Relaxed structures from a DFT study of a free-standing (010) film of 12 cation layers cut from monoclinic (P21/c) HfO2; bare

They can include metastable forms, forms that only their symmetry keeps from distorting, and reference structures, such as a clean host or a free molecule. Many lattices were held, and may come from another functional. Learned potentials proposed many of the starting structures, and made any amorphous part.

A film (24 Hf and 48 O atoms), relaxed in r2SCAN+rVV10:
72
Lattice="5.0868 0 0 0.8486 5.1799 0 0 0 44.3" pbc="T T F"
O 5.502 2.566 7.027
O 3.376 5.179 7.016
Hf 1.485 1.288 8.077
Hf 4.438 3.868 8.072
O 5.08 0.006 8.849
O 2.955 2.568 8.89
O 3.429 5.137 9.604
O 5.489 2.68 9.659
Hf 4.009 1.233 10.44
Hf 1.876 3.926 10.47
O 0.615 0.591 11.355
O 3.187 2.725 11.599
O 3.154 0.22 12.073
O 0.879 3.36 12.177
Hf 1.687 1.544 12.882
Hf 4.301 3.762 13.294
O 5.017 1.79 13.903
O 2.248 0.143 14.397
O 2.728 2.738 14.369
O 5.43 4.382 14.84
Hf 3.863 1.123 15.445
Hf 2.088 4.141 15.891
O 0.499 0.867 16.511
O 3.216 2.531 16.901
O 3.648 5.119 17.022
O 0.932 3.463 17.441
Hf 1.653 1.547 18.048
Hf 4.278 3.705 18.48
O 4.991 1.78 19.083
O 2.283 0.136 19.52
O 2.709 2.726 19.598
O 5.416 4.371 20.036
Hf 3.851 1.115 20.639
Hf 2.079 4.14 21.069
O 0.512 0.881 21.674
O 3.22 2.53 22.102
O 3.644 5.12 22.199
O 0.937 3.471 22.626
Hf 1.655 1.55 23.231
Hf 4.276 3.705 23.661
O 4.992 1.781 24.264
O 2.285 0.136 24.702
O 2.708 2.726 24.78
O 5.416 4.37 25.217
Hf 3.855 1.115 25.821
Hf 2.079 4.138 26.252
O 0.509 0.874 26.859
O 3.225 2.53 27.278
O 3.642 5.122 27.399
O 0.924 3.457 27.789
Hf 1.666 1.552 28.409
Hf 4.289 3.713 28.856
O 5.008 1.793 29.461
O 2.306 0.149 29.932
O 2.674 2.733 29.903
O 5.443 4.38 30.397
Hf 3.879 1.173 31.006
Hf 2.114 4.135 31.418
O 0.458 0.771 32.123
O 3.581 2.811 32.227
O 2.765 0.136 32.701
O 1.042 3.182 32.945
Hf 1.456 1.337 33.83
Hf 4.436 3.823 33.86
O 5.069 0.09 34.641
O 3.009 2.547 34.696
O 3.384 5.159 35.41
O 5.509 2.596 35.451
Hf 4.019 1.279 36.228
Hf 1.914 3.878 36.223
O 2.959 2.591 37.284
O 0.847 5.158 37.274
